Relaxed crystal structures

Zn2SbAs (Pca21), relaxed in r2SCAN:
{"group": "Pca2_1", "cell": {"a": 7.48, "b": 5.956, "c": 7.844}, "sites": [["Zn", "4a", 0.1185, 0.2342, 0.866], ["Zn", "4a", 0.8987, 0.3073, 0.1264], ["Sb", "4a", 0.0822, 0.8874, 0.0995], ["As", "4a", 0.9252, 0.6078, 0.8896]]}

ZnSb2 (P43212), relaxed in r2SCAN:
{"group": "P4_32_12", "cell": {"a": 6.574, "c": 7.615}, "sites": [["Zn", "4a", 0.0805, 0.0805, 0], ["Sb", "8b", 0.1759, 0.3513, 0.2473]]}

Zn13Sb10 (C2), relaxed in r2SCAN:
{"group": "C2", "cell": {"a": 10.88, "b": 12.282, "c": 8.196, "beta": 100.01}, "sites": [["Zn", "2a", 0, 0, 0], ["Zn", "4c", 0.0696, 0.2988, 0.3113], ["Zn", "4c", 0.0743, 0.1327, 0.7987], ["Zn", "4c", 0.0983, 0.7573, 0.7191], ["Zn", "4c", 0.1261, 0.6562, 0.2484], ["Zn", "4c", 0.2265, 0.5046, 0.594], ["Zn", "4c", 0.2347, 0.913, 0.0993], ["Sb", "2a", 0, 0.7917, 0], ["Sb", "2b", 0, 0.6009, 0.5], ["Sb", "4c", 0.1142, 0.4592, 0.1125], ["Sb", "4c", 0.114, 0.9605, 0.6118], ["Sb", "4c", 0.1788, 0.2841, 0.6346], ["Sb", "4c", 0.18, 0.1394, 0.145]]}

Zn11SiSb10 (P1), relaxed in r2SCAN:
{"group": "P1", "cell": {"a": 8.133, "b": 8.082, "c": 8.144, "alpha": 96.39, "beta": 97.23, "gamma": 96.79}, "sites": [["Si", "1a", 0.4879, 0.5603, 0.1457], ["Zn", "1a", 0.5138, 0.4254, 0.8209], ["Zn", "1a", 0.159, 0.4839, 0.5639], ["Zn", "1a", 0.5726, 0.1659, 0.4971], ["Zn", "1a", 0.9347, 0.0114, 0.3451], ["Zn", "1a", 0.3381, 0.9408, 0.0211], ["Zn", "1a", 0.0106, 0.3445, 0.929], ["Zn", "1a", 0.8463, 0.52, 0.4415], ["Zn", "1a", 0.4344, 0.8475, 0.5136], ["Zn", "1a", 0.0609, 0.9782, 0.6568], ["Zn", "1a", 0.65, 0.0591, 0.9749], ["Zn", "1a", 0.9775, 0.6572, 0.0738], ["Sb", "1a", 0.6038, 0.8862, 0.2479], ["Sb", "1a", 0.2487, 0.6096, 0.904], ["Sb", "1a", 0.8971, 0.2488, 0.6055], ["Sb", "1a", 0.387, 0.1033, 0.7469], ["Sb", "1a", 0.7449, 0.3888, 0.1154], ["Sb", "1a", 0.1092, 0.75, 0.3956], ["Sb", "1a", 0.1283, 0.1395, 0.1352], ["Sb", "1a", 0.3659, 0.3649, 0.3612], ["Sb", "1a", 0.6364, 0.64, 0.6337], ["Sb", "1a", 0.8651, 0.8636, 0.8666]]}

Zn13Sb8As2 (C2), relaxed in r2SCAN:
{"group": "C2", "cell": {"a": 10.702, "b": 12.179, "c": 8.138, "beta": 99.94}, "sites": [["Zn", "2a", 0, 0, 0], ["Zn", "4c", 0.0694, 0.2951, 0.3098], ["Zn", "4c", 0.0689, 0.1192, 0.7767], ["Zn", "4c", 0.0924, 0.767, 0.7064], ["Zn", "4c", 0.1263, 0.6523, 0.246], ["Zn", "4c", 0.2365, 0.5013, 0.5849], ["Zn", "4c", 0.2335, 0.909, 0.1017], ["Sb", "2a", 0, 0.7898, 0], ["Sb", "2b", 0, 0.5986, 0.5], ["Sb", "4c", 0.1156, 0.4551, 0.112], ["As", "4c", 0.1017, 0.958, 0.5973], ["Sb", "4c", 0.179, 0.2807, 0.6324], ["Sb", "4c", 0.1829, 0.135, 0.1464]]}

Zn11SiSb9As (P1), relaxed in r2SCAN:
{"group": "P1", "cell": {"a": 8.082, "b": 8.034, "c": 8.072, "alpha": 96.1, "beta": 97.06, "gamma": 97.03}, "sites": [["Si", "1a", 0.4888, 0.5632, 0.148], ["Zn", "1a", 0.5068, 0.4056, 0.8136], ["Zn", "1a", 0.1595, 0.4838, 0.5646], ["Zn", "1a", 0.5692, 0.1654, 0.5066], ["Zn", "1a", 0.9324, 0.0094, 0.3447], ["Zn", "1a", 0.3369, 0.9455, 0.0077], ["Zn", "1a", 0.0111, 0.3466, 0.9292], ["Zn", "1a", 0.8476, 0.5189, 0.4427], ["Zn", "1a", 0.4331, 0.8492, 0.5244], ["Zn", "1a", 0.0794, 0.9855, 0.6613], ["Zn", "1a", 0.6475, 0.0623, 0.9617], ["Zn", "1a", 0.9789, 0.6573, 0.0719], ["Sb", "1a", 0.6001, 0.8927, 0.2477], ["Sb", "1a", 0.2524, 0.6093, 0.9027], ["Sb", "1a", 0.8979, 0.2463, 0.6066], ["As", "1a", 0.3943, 0.0971, 0.7453], ["Sb", "1a", 0.7434, 0.39, 0.1144], ["Sb", "1a", 0.1097, 0.7509, 0.3958], ["Sb", "1a", 0.1287, 0.1395, 0.1332], ["Sb", "1a", 0.3654, 0.3638, 0.3623], ["Sb", "1a", 0.6355, 0.6359, 0.6357], ["Sb", "1a", 0.8675, 0.865, 0.8641]]}
